Relaxed structures from a DFT study of Fe on Si's site in SiC (P63mc)

They can include metastable forms and reference structures, such as a clean host or a free molecule. Learned potentials proposed many of the starting structures, and made any amorphous part.

A periodic cell (C200FeSi199, charge -1, net moment 5 μB), relaxed in HSE06:
400
Lattice="15.3638 0 0 -7.6819 13.3055 0 0 0 20.1123" pbc="T T T"
Si 0 0 0
Si 6.145 0 -0.001
Si 9.218 0 -0.001
Si -1.536 2.662 0.001
Si 1.536 2.662 0.001
Si 7.682 2.662 -0.001
Si -3.073 5.322 0
Si 0 5.322 0.001
Si 3.072 5.322 0
Si 6.145 5.323 0
Si 9.218 5.323 0
Si -4.61 7.983 0
Si 4.609 7.984 0
Si 7.682 7.984 0
Si -6.146 10.645 0
Si -3.074 10.644 -0.001
Si 0 10.644 -0.001
Si 3.073 10.644 -0.001
Si 6.145 10.645 0
C 0 0 1.884
C 6.146 0 1.883
C 9.218 0 1.883
C -1.538 2.661 1.883
C 1.537 2.661 1.883
C 4.611 2.662 1.88
C 7.682 2.662 1.883
C 10.752 2.662 1.88
C -3.073 5.323 1.884
C 0 5.324 1.883
C 3.073 5.323 1.884
C 6.145 5.323 1.885
C 9.218 5.323 1.885
C -4.61 7.984 1.885
C -1.539 7.985 1.88
C 1.538 7.985 1.88
C 4.609 7.984 1.885
C 7.682 7.984 1.885
C -6.146 10.644 1.885
C -3.073 10.644 1.883
C 0 10.645 1.883
C 3.073 10.644 1.883
C 6.145 10.644 1.885
C -4.609 13.303 1.88
C 4.609 13.303 1.88
Si 0 1.775 2.519
Si 3.076 1.772 2.509
Si 6.145 1.775 2.514
Si 9.218 1.775 2.514
Si 12.287 1.772 2.509
Si -1.536 4.435 2.519
Si 1.536 4.435 2.519
Si 4.608 4.435 2.515
Si 7.682 4.435 2.515
Si 10.755 4.435 2.515
Si -3.072 7.096 2.515
Si 0 7.101 2.509
Si 3.072 7.096 2.515
Si 6.145 7.096 2.515
Si 9.218 7.096 2.515
Si -4.609 9.758 2.515
Si -1.537 9.757 2.514
Si 1.536 9.758 2.514
Si 4.609 9.758 2.515
Si 7.682 9.758 2.516
Si -6.146 12.42 2.515
Si -3.073 12.419 2.514
Si 0 12.419 2.514
Si 3.073 12.419 2.514
Si 6.145 12.42 2.515
C 0 1.774 4.404
C 3.083 1.768 4.388
C 6.148 1.774 4.403
C 9.216 1.774 4.403
C 12.281 1.768 4.388
C -1.537 4.435 4.404
C 1.536 4.435 4.404
C 4.609 4.435 4.405
C 7.682 4.436 4.406
C 10.754 4.435 4.405
C -3.073 7.097 4.405
C 0 7.108 4.388
C 3.072 7.097 4.405
C 6.145 7.097 4.406
C 9.218 7.097 4.406
C -4.609 9.758 4.406
C -1.537 9.76 4.403
C 1.537 9.76 4.403
C 4.609 9.758 4.406
C 7.682 9.758 4.406
C -6.145 12.419 4.405
C -3.071 12.417 4.403
C 0 12.419 4.404
C 3.071 12.417 4.403
C 6.145 12.419 4.405
Si 0 0.005 5.032
Si 3.075 0.001 5.028
Si 6.145 0 5.026
Si 9.218 0 5.026
Si 12.289 0.002 5.028
Si 1.546 2.656 5.033
Si 4.609 2.659 5.028
Si 7.682 2.66 5.028
Si 10.754 2.659 5.028
Si 13.818 2.656 5.033
Si -3.069 5.32 5.032
Si 0 5.333 5.033
Si 3.068 5.32 5.032
Si 6.144 5.321 5.029
Si 9.219 5.321 5.029
Si -4.608 7.983 5.029
Si -1.534 7.985 5.028
Si 1.534 7.985 5.028
Si 4.607 7.983 5.029
Si 7.682 7.984 5.028
Si -6.145 10.646 5.029
Si -3.072 10.645 5.028
Si 0 10.645 5.026
Si 3.072 10.645 5.028
Si 6.145 10.646 5.029
C 0 -0.001 6.915
C 6.147 -0.001 6.912
C 9.216 -0.001 6.912
C 1.633 2.605 6.875
C 13.73 2.605 6.875
C 4.629 2.662 6.914
C 7.682 2.661 6.913
C 10.735 2.662 6.913
C -3.074 5.323 6.915
C 3.073 5.323 6.915
C 6.147 5.323 6.914
C 9.217 5.324 6.914
C 0 5.435 6.875
C -4.611 7.984 6.914
C -1.547 8 6.914
C 1.546 8 6.913
C 4.611 7.984 6.914
C 7.682 7.984 6.914
C -6.146 10.643 6.914
C -3.073 10.645 6.913
C 0 10.647 6.912
C 3.073 10.645 6.913
C 6.146 10.643 6.914
C -4.6 13.288 6.914
C 4.6 13.289 6.913
Si 1.546 0.891 7.536
Si 4.609 0.887 7.539
Si 7.682 0.887 7.54
Si 10.754 0.887 7.539
Si 13.817 0.891 7.536
Fe 0 3.548 7.543
Si 3.075 3.538 7.536
Si 6.15 3.547 7.541
Si 9.214 3.547 7.541
Si 12.289 3.538 7.536
Si -1.529 6.217 7.536
Si 1.528 6.217 7.536
Si 4.605 6.207 7.541
Si 7.682 6.21 7.542
Si 10.758 6.207 7.541
Si -3.074 8.875 7.541
Si 0 8.871 7.539
Si 3.074 8.875 7.541
Si 6.146 8.871 7.542
Si 9.218 8.871 7.542
Si -4.606 11.529 7.541
Si -1.537 11.532 7.54
Si 1.536 11.532 7.54
Si 4.606 11.529 7.541
Si 7.682 11.536 7.541
C 1.539 0.887 9.435
C 4.61 0.887 9.434
C 7.682 0.887 9.434
C 10.754 0.887 9.434
C 13.825 0.887 9.435
C 3.074 3.546 9.435
C 6.147 3.548 9.436
C 9.217 3.548 9.435
C 12.289 3.546 9.435
C -1.536 6.212 9.435
C 1.535 6.212 9.435
C 4.609 6.21 9.435
C 7.682 6.21 9.435
C 10.754 6.21 9.435
C -3.074 8.872 9.435
C 0 8.872 9.434
C 3.073 8.872 9.435
C 6.146 8.871 9.435
C 9.218 8.87 9.435
C -4.609 11.53 9.435
C -1.537 11.532 9.434
C 1.536 11.532 9.434
C 4.608 11.531 9.435
C 7.682 11.531 9.435
C 0 3.548 9.548
Si 0 0.006 10.05
Si -3.068 5.32 10.05
Si 3.068 5.32 10.05
Si 3.07 0.002 10.053
Si 6.144 0.001 10.053
Si 9.219 0.001 10.053
Si 12.293 0.002 10.053
Si -1.53 2.665 10.064
Si 1.53 2.665 10.064
Si 4.606 2.662 10.054
Si 7.682 2.662 10.055
Si 10.758 2.662 10.053
Si 0 5.315 10.064
Si 6.144 5.322 10.054
Si 9.219 5.322 10.054
Si -4.609 7.983 10.054
Si -1.536 7.98 10.053
Si 1.536 7.98 10.053
Si 4.608 7.983 10.054
Si 7.682 7.984 10.054
Si -6.146 10.646 10.054
Si -3.073 10.644 10.054
Si 0 10.643 10.053
Si 3.073 10.644 10.054
Si 6.146 10.646 10.054
C 0 0.001 11.942
C 3.075 -0.001 11.944
C 6.146 0 11.942
C 9.218 0 11.942
C 12.289 -0.001 11.944
C 4.611 2.66 11.944
C 7.682 2.661 11.943
C 10.753 2.66 11.944
C -3.073 5.322 11.942
C 3.072 5.322 11.942
C 6.145 5.322 11.942
C 9.218 5.322 11.942
C -4.609 7.984 11.942
C -1.537 7.986 11.944
C 1.536 7.986 11.944
C 4.609 7.984 11.942
C 7.682 7.984 11.942
C -6.146 10.645 11.942
C -3.073 10.645 11.943
C 0 10.645 11.942
C 3.072 10.645 11.943
C 6.145 10.645 11.942
C 1.547 2.655 11.959
C 13.817 2.655 11.959
C 0 5.335 11.959
Si 0 1.776 12.571
Si 3.075 1.773 12.577
Si 6.145 1.775 12.57
Si 9.218 1.775 12.57
Si 12.288 1.773 12.577
Si -1.535 4.434 12.571
Si 1.534 4.434 12.571
Si 4.607 4.435 12.569
Si 7.682 4.435 12.569
Si 10.756 4.435 12.569
Si -3.072 7.095 12.569
Si 0 7.099 12.577
Si 3.071 7.095 12.569
Si 6.145 7.096 12.569
Si 9.219 7.096 12.569
Si -4.609 9.758 12.569
Si -1.537 9.757 12.57
Si 1.536 9.757 12.57
Si 4.609 9.758 12.569
Si 7.682 9.758 12.569
Si -6.146 12.42 12.569
Si -3.073 12.419 12.569
Si 0 12.419 12.569
Si 3.073 12.419 12.57
Si 6.146 12.421 12.569
C 0 1.773 14.467
C 3.076 1.772 14.469
C 6.146 1.774 14.463
C 9.217 1.774 14.463
C 12.287 1.772 14.469
C -1.537 4.436 14.467
C 1.537 4.436 14.467
C 4.609 4.435 14.463
C 7.682 4.435 14.462
C 10.754 4.435 14.463
C -3.073 7.097 14.463
C 0 7.101 14.469
C 3.072 7.097 14.463
C 6.145 7.097 14.462
C 9.218 7.097 14.462
C -4.609 9.758 14.462
C -1.537 9.758 14.463
C 1.536 9.758 14.463
C 4.609 9.758 14.462
C 7.682 9.758 14.462
C -6.145 12.419 14.463
C -3.072 12.418 14.463
C 0 12.419 14.462
C 3.072 12.418 14.463
C 6.145 12.419 14.463
Si 0 0.001 15.083
Si 3.073 0 15.085
Si 6.146 0 15.083
Si 9.218 0 15.083
Si 12.29 0 15.085
Si -1.537 2.661 15.084
Si 1.537 2.661 15.084
Si 4.61 2.661 15.085
Si 7.682 2.661 15.083
Si 10.753 2.661 15.085
Si -3.073 5.322 15.083
Si 0 5.323 15.084
Si 3.072 5.322 15.083
Si 6.145 5.322 15.082
Si 9.218 5.322 15.082
Si -4.609 7.983 15.082
Si -1.537 7.985 15.085
Si 1.536 7.985 15.085
Si 4.609 7.983 15.082
Si 7.682 7.984 15.082
Si -6.146 10.645 15.082
Si -3.073 10.645 15.083
Si 0 10.645 15.083
Si 3.072 10.645 15.083
Si 6.145 10.645 15.082
C 0 -0.001 16.97
C 3.073 -0.001 16.971
C 6.146 0 16.969
C 9.218 0 16.969
C 12.291 -0.001 16.971
C -1.537 2.661 16.971
C 1.537 2.661 16.971
C 4.61 2.662 16.971
C 7.682 2.662 16.969
C 10.754 2.662 16.971
C -3.074 5.323 16.97
C 0 5.323 16.971
C 3.073 5.323 16.97
C 6.146 5.323 16.969
C 9.218 5.323 16.969
C -4.61 7.984 16.969
C -1.538 7.984 16.971
C 1.537 7.984 16.971
C 4.609 7.984 16.969
C 7.682 7.984 16.969
C -6.146 10.644 16.969
C -3.073 10.645 16.969
C 0 10.645 16.969
C 3.073 10.645 16.969
C 6.146 10.644 16.969
Si 1.536 0.887 17.599
Si 4.609 0.887 17.598
Si 7.682 0.887 17.598
Si 10.754 0.887 17.598
Si 13.827 0.887 17.599
Si 0 3.548 17.599
Si 3.072 3.549 17.599
Si 6.146 3.549 17.598
Si 9.218 3.549 17.598
Si 12.291 3.549 17.599
Si -1.537 6.209 17.599
Si 1.536 6.209 17.599
Si 4.609 6.21 17.599
Si 7.682 6.21 17.598
Si 10.754 6.21 17.599
Si -3.074 8.871 17.598
Si 0 8.871 17.598
Si 3.073 8.871 17.598
Si 6.145 8.871 17.598
Si 9.218 8.871 17.598
Si -4.61 11.531 17.598
Si -1.537 11.532 17.598
Si 1.536 11.532 17.598
Si 4.609 11.531 17.598
Si 7.682 11.532 17.599
C 1.536 0.887 19.489
C 4.609 0.887 19.489
C 7.682 0.888 19.489
C 10.754 0.887 19.489
C 13.827 0.887 19.489
C 0 3.548 19.489
C 3.073 3.549 19.489
C 6.146 3.549 19.488
C 9.217 3.549 19.488
C 12.291 3.549 19.489
C -1.537 6.21 19.489
C 1.536 6.21 19.489
C 4.609 6.21 19.49
C 7.682 6.21 19.49
C 10.754 6.21 19.49
C -3.074 8.871 19.488
C 0 8.871 19.489
C 3.074 8.871 19.488
C 6.146 8.87 19.49
C 9.218 8.87 19.49
C -4.61 11.53 19.488
C -1.537 11.532 19.489
C 1.536 11.532 19.489
C 4.609 11.53 19.488
C 7.682 11.531 19.49
Si 3.072 -0.001 20.11
Si 12.291 -0.001 20.11
Si 4.61 2.662 20.11
Si 10.754 2.662 20.11
Si -1.538 7.984 20.11
Si 1.537 7.984 20.11

A periodic cell (C200FeSi199, charge +1, net moment 3 μB), relaxed in DD-r2SCAN (15.1% exact exchange):
400
Lattice="15.3472 0 0 -7.6736 13.2911 0 0 0 20.0951" pbc="T T T"
Si 6.139 0 -0.002
Si 4.604 7.975 -0.001
Si 7.673 7.975 -0.001
Si 6.139 10.633 -0.001
C 13.812 2.612 1.835
C 0.04 5.34 1.835
C 12.237 5.34 1.835
C 3.07 0 1.883
C 6.139 0 1.884
C 9.207 0 1.883
C 12.281 0.002 1.881
C 15.343 0.002 1.881
C 1.54 2.655 1.882
C 4.605 2.658 1.883
C 7.672 2.658 1.883
C 10.737 2.655 1.882
C 3.066 5.319 1.881
C 6.139 5.318 1.882
C 9.212 5.319 1.881
C -1.535 7.981 1.882
C 1.535 7.971 1.881
C 4.603 7.974 1.884
C 7.674 7.974 1.884
C 10.743 7.971 1.881
C -3.07 10.634 1.883
C 0 10.634 1.883
C 3.071 10.632 1.882
C 6.139 10.634 1.884
C 9.206 10.632 1.882
Si 0.026 1.771 2.531
Si 3.078 1.767 2.515
Si 6.139 1.771 2.514
Si 9.199 1.767 2.515
Si 12.251 1.771 2.531
Fe -1.535 4.431 2.527
Si 1.549 4.409 2.531
Si 4.607 4.425 2.517
Si 7.67 4.425 2.517
Si 10.728 4.409 2.531
Si -3.058 7.112 2.531
Si -0.012 7.112 2.531
Si 3.071 7.09 2.517
Si 6.139 7.09 2.515
Si 9.206 7.09 2.517
Si 4.605 9.746 2.515
Si 7.672 9.746 2.515
Si -4.601 9.752 2.517
Si -1.535 9.757 2.515
Si 1.531 9.752 2.517
Si -6.133 12.406 2.517
Si -3.068 12.406 2.514
Si -0.002 12.406 2.514
Si 3.063 12.406 2.517
Si 6.139 12.403 2.517
C 0.001 1.772 4.408
C 3.069 1.772 4.404
C 6.139 1.772 4.403
C 9.208 1.772 4.404
C 12.276 1.772 4.408
C 1.535 4.43 4.408
C 4.604 4.43 4.403
C 7.673 4.43 4.403
C 10.742 4.43 4.408
C -3.069 7.09 4.408
C -0.001 7.09 4.408
C 3.069 7.089 4.404
C 6.139 7.089 4.403
C 9.208 7.089 4.404
C -4.604 9.747 4.403
C -1.535 9.747 4.404
C 1.534 9.747 4.403
C 4.604 9.747 4.403
C 7.673 9.747 4.403
C -6.139 12.405 4.403
C -3.07 12.405 4.403
C 0 12.405 4.403
C 3.069 12.405 4.403
C 6.139 12.406 4.404
C -1.535 4.431 4.47
Si 3.07 -0.001 5.028
Si 6.139 0 5.027
Si 9.207 -0.001 5.028
Si 13.812 2.65 5.042
Si 1.538 2.656 5.035
Si 4.605 2.658 5.028
Si 7.672 2.658 5.028
Si 10.739 2.656 5.035
Si 0.007 5.321 5.042
Si 3.073 5.319 5.03
Si 6.139 5.318 5.027
Si 9.204 5.319 5.03
Si 12.27 5.321 5.042
Si -1.535 7.979 5.035
Si 1.538 7.978 5.03
Si 4.605 7.976 5.027
Si 7.672 7.976 5.027
Si 10.739 7.978 5.03
Si -6.14 10.633 5.027
Si -3.07 10.635 5.028
Si 0 10.635 5.028
Si 3.07 10.633 5.027
Si 6.139 10.632 5.027
Si 4.603 13.287 5.03
Si 7.674 13.287 5.03
C 0 -0.001 6.91
C 3.069 0 6.909
C 6.139 0 6.908
C 9.208 0 6.909
C 12.277 -0.001 6.91
C 1.535 2.658 6.912
C 4.604 2.658 6.909
C 7.673 2.658 6.909
C 10.742 2.658 6.912
C 13.812 2.652 6.919
C 0.005 5.32 6.919
C 3.07 5.317 6.91
C 6.139 5.317 6.908
C 9.207 5.317 6.91
C 12.272 5.32 6.919
C -4.605 7.976 6.91
C -1.535 7.975 6.912
C 1.535 7.976 6.91
C 4.604 7.975 6.909
C 7.673 7.975 6.909
C -6.139 10.633 6.908
C -3.07 10.633 6.909
C 0 10.633 6.909
C 3.069 10.633 6.908
C 6.139 10.633 6.909
Si 1.535 0.885 7.541
Si 4.604 0.886 7.539
Si 7.673 0.886 7.539
Si 10.742 0.885 7.541
Si 13.812 0.881 7.545
Si 0.001 3.544 7.544
Si 3.071 3.545 7.541
Si 6.139 3.545 7.539
Si 9.206 3.545 7.541
Si 12.276 3.544 7.544
Si -1.535 6.204 7.544
Si 1.539 6.205 7.545
Si 4.605 6.203 7.539
Si 7.672 6.203 7.539
Si 10.738 6.205 7.545
Si -3.071 8.862 7.541
Si 0.001 8.862 7.541
Si 3.07 8.862 7.539
Si 6.139 8.861 7.539
Si 9.207 8.862 7.539
Si -4.605 11.519 7.539
Si -1.535 11.52 7.539
Si 1.534 11.519 7.539
Si 4.604 11.518 7.539
Si 7.673 11.518 7.539
C 1.534 0.886 9.428
C 4.604 0.886 9.427
C 7.673 0.886 9.427
C 10.743 0.886 9.428
C 13.812 0.884 9.431
C 0 3.544 9.43
C 3.069 3.545 9.428
C 6.139 3.545 9.427
C 9.208 3.545 9.428
C 12.277 3.544 9.43
C -1.535 6.203 9.43
C 1.536 6.204 9.431
C 4.604 6.203 9.427
C 7.673 6.203 9.427
C 10.741 6.204 9.431
C -3.07 8.861 9.428
C 0 8.861 9.428
C 3.07 8.861 9.427
C 6.139 8.861 9.427
C 9.208 8.861 9.427
C -4.605 11.519 9.427
C -1.535 11.519 9.427
C 1.535 11.519 9.427
C 4.604 11.519 9.427
C 7.673 11.519 9.427
Si 0 -0.001 10.05
Si 3.07 0 10.048
Si 6.139 0 10.048
Si 9.208 0 10.048
Si 12.277 -0.001 10.05
Si -1.535 2.657 10.049
Si 1.535 2.658 10.049
Si 4.604 2.658 10.048
Si 7.673 2.658 10.048
Si 10.742 2.658 10.049
Si -3.071 5.317 10.049
Si 0.001 5.317 10.049
Si 3.071 5.317 10.05
Si 6.139 5.317 10.049
Si 9.207 5.317 10.05
Si -4.605 7.976 10.05
Si -1.535 7.976 10.049
Si 1.535 7.976 10.05
Si 4.604 7.975 10.049
Si 7.673 7.975 10.049
Si -6.139 10.633 10.049
Si -3.07 10.634 10.048
Si 0 10.634 10.048
Si 3.069 10.633 10.049
Si 6.139 10.633 10.049
C 0 -0.001 11.932
C 3.069 0 11.932
C 6.139 0 11.932
C 9.208 0 11.932
C 12.277 -0.001 11.932
C -1.535 2.658 11.932
C 1.535 2.658 11.932
C 4.604 2.658 11.932
C 7.673 2.658 11.932
C 10.742 2.658 11.932
C -3.07 5.317 11.932
C 0 5.317 11.932
C 3.07 5.317 11.932
C 6.139 5.317 11.932
C 9.207 5.317 11.932
C -4.605 7.976 11.932
C -1.535 7.976 11.932
C 1.535 7.976 11.932
C 4.604 7.975 11.932
C 7.673 7.975 11.932
C -6.139 10.633 11.932
C -3.07 10.633 11.932
C 0 10.633 11.932
C 3.069 10.633 11.932
C 6.139 10.633 11.932
Si 0 1.772 12.558
Si 3.07 1.772 12.559
Si 6.139 1.772 12.559
Si 9.207 1.772 12.559
Si 12.277 1.772 12.558
Si -1.535 4.431 12.557
Si 1.535 4.43 12.558
Si 4.605 4.43 12.559
Si 7.673 4.43 12.559
Si 10.742 4.43 12.558
Si -3.07 7.09 12.558
Si 0 7.09 12.558
Si 3.07 7.089 12.559
Si 6.139 7.089 12.56
Si 9.207 7.089 12.559
Si -4.604 9.748 12.559
Si -1.535 9.748 12.559
Si 1.534 9.748 12.559
Si 4.604 9.747 12.56
Si 7.673 9.747 12.56
Si -6.138 12.405 12.559
Si -3.069 12.405 12.559
Si -0.001 12.405 12.559
Si 3.068 12.405 12.559
Si 6.139 12.405 12.559
C 0 1.772 14.448
C 3.07 1.772 14.449
C 6.139 1.772 14.45
C 9.207 1.772 14.449
C 12.277 1.772 14.448
C -1.535 4.431 14.447
C 1.535 4.43 14.448
C 4.605 4.43 14.449
C 7.673 4.43 14.449
C 10.742 4.43 14.448
C -3.07 7.09 14.448
C 0 7.09 14.448
C 3.069 7.089 14.45
C 9.208 7.089 14.45
C -4.604 9.748 14.449
C -1.535 9.748 14.449
C 1.534 9.748 14.449
C -6.138 12.405 14.449
C -3.069 12.405 14.45
C -0.001 12.405 14.45
C 3.068 12.405 14.449
C 6.139 12.405 14.45
C 6.139 7.089 14.45
C 4.604 9.747 14.45
C 7.673 9.747 14.45
Si 0.001 -0.001 15.066
Si 3.07 0 15.069
Si 6.139 0 15.069
Si 9.207 0 15.069
Si 12.277 -0.001 15.066
Si -1.535 2.658 15.062
Si 1.536 2.657 15.064
Si 4.605 2.658 15.069
Si 7.673 2.658 15.069
Si 10.741 2.657 15.064
Si -3.07 5.317 15.062
Si 0 5.317 15.062
Si 3.07 5.316 15.066
Si 6.139 5.317 15.069
Si 9.207 5.316 15.066
Si -4.605 7.976 15.066
Si -1.535 7.977 15.064
Si 1.535 7.976 15.066
Si 4.604 7.975 15.069
Si 7.673 7.975 15.069
Si -6.139 10.633 15.069
Si -3.07 10.634 15.069
Si 0 10.634 15.069
Si 3.069 10.633 15.069
Si 6.139 10.633 15.069
C -1.535 2.657 16.948
C 1.537 2.657 16.95
C 10.74 2.657 16.95
C -3.071 5.317 16.948
C 0.001 5.317 16.948
C -1.535 7.978 16.95
C 0.001 -0.001 16.952
C 3.07 0 16.955
C 6.139 0 16.955
C 9.207 0 16.955
C 12.276 -0.001 16.952
C 4.604 2.658 16.955
C 7.673 2.658 16.955
C 3.071 5.316 16.952
C 6.139 5.317 16.955
C 9.206 5.316 16.952
C -4.605 7.977 16.952
C 1.535 7.977 16.952
C 4.604 7.975 16.955
C 7.673 7.975 16.955
C -6.139 10.633 16.955
C -3.07 10.634 16.955
C 0 10.634 16.955
C 3.069 10.633 16.955
C 6.139 10.633 16.955
Si 1.536 0.885 17.578
Si 4.604 0.886 17.581
Si 7.673 0.886 17.581
Si 10.742 0.885 17.578
Si 13.812 0.882 17.569
Si 0.003 3.542 17.565
Si 3.071 3.544 17.578
Si 6.139 3.544 17.581
Si 9.207 3.544 17.578
Si 12.274 3.542 17.565
Si -1.535 6.207 17.565
Si 1.538 6.205 17.569
Si 4.605 6.203 17.58
Si 7.673 6.203 17.58
Si 10.739 6.205 17.569
Si -3.07 8.863 17.578
Si 0 8.862 17.578
Si 3.07 8.861 17.58
Si 6.139 8.861 17.582
Si 9.207 8.861 17.58
Si -4.604 11.519 17.581
Si -1.535 11.52 17.581
Si 1.534 11.519 17.581
Si 4.604 11.518 17.58
Si 7.673 11.518 17.58
C 1.535 0.887 19.472
C 4.604 0.886 19.474
C 7.673 0.886 19.473
C 10.742 0.887 19.472
C 13.812 0.881 19.462
C 0.003 3.542 19.458
C 3.069 3.544 19.472
C 6.139 3.544 19.473
C 9.208 3.544 19.472
C 12.274 3.542 19.458
C -1.535 6.207 19.458
C 1.539 6.205 19.462
C 4.603 6.203 19.474
C 7.674 6.203 19.474
C 10.738 6.205 19.462
C -3.069 8.861 19.472
C -0.001 8.861 19.472
C 3.069 8.861 19.474
C 6.139 8.861 19.475
C 9.208 8.861 19.474
C -4.604 11.519 19.473
C -1.535 11.519 19.473
C 1.534 11.519 19.473
C 4.604 11.52 19.474
C 7.673 11.52 19.474
Si -1.535 2.661 20.048
Si -3.067 5.315 20.048
Si -0.003 5.315 20.048
Si 0.001 0.001 20.087
Si 3.071 0 20.092
Si 9.206 -0.001 20.092
Si 12.276 0.001 20.087
Si 1.538 2.656 20.087
Si 4.605 2.657 20.092
Si 7.672 2.657 20.092
Si 10.739 2.656 20.087
Si 3.07 5.315 20.087
Si 6.139 5.316 20.092
Si 9.208 5.315 20.087
Si -4.603 7.976 20.087
Si -1.535 7.979 20.087
Si 1.533 7.976 20.087
Si -6.138 10.634 20.092
Si -3.069 10.635 20.092
Si -0.001 10.635 20.092
Si 3.068 10.634 20.092
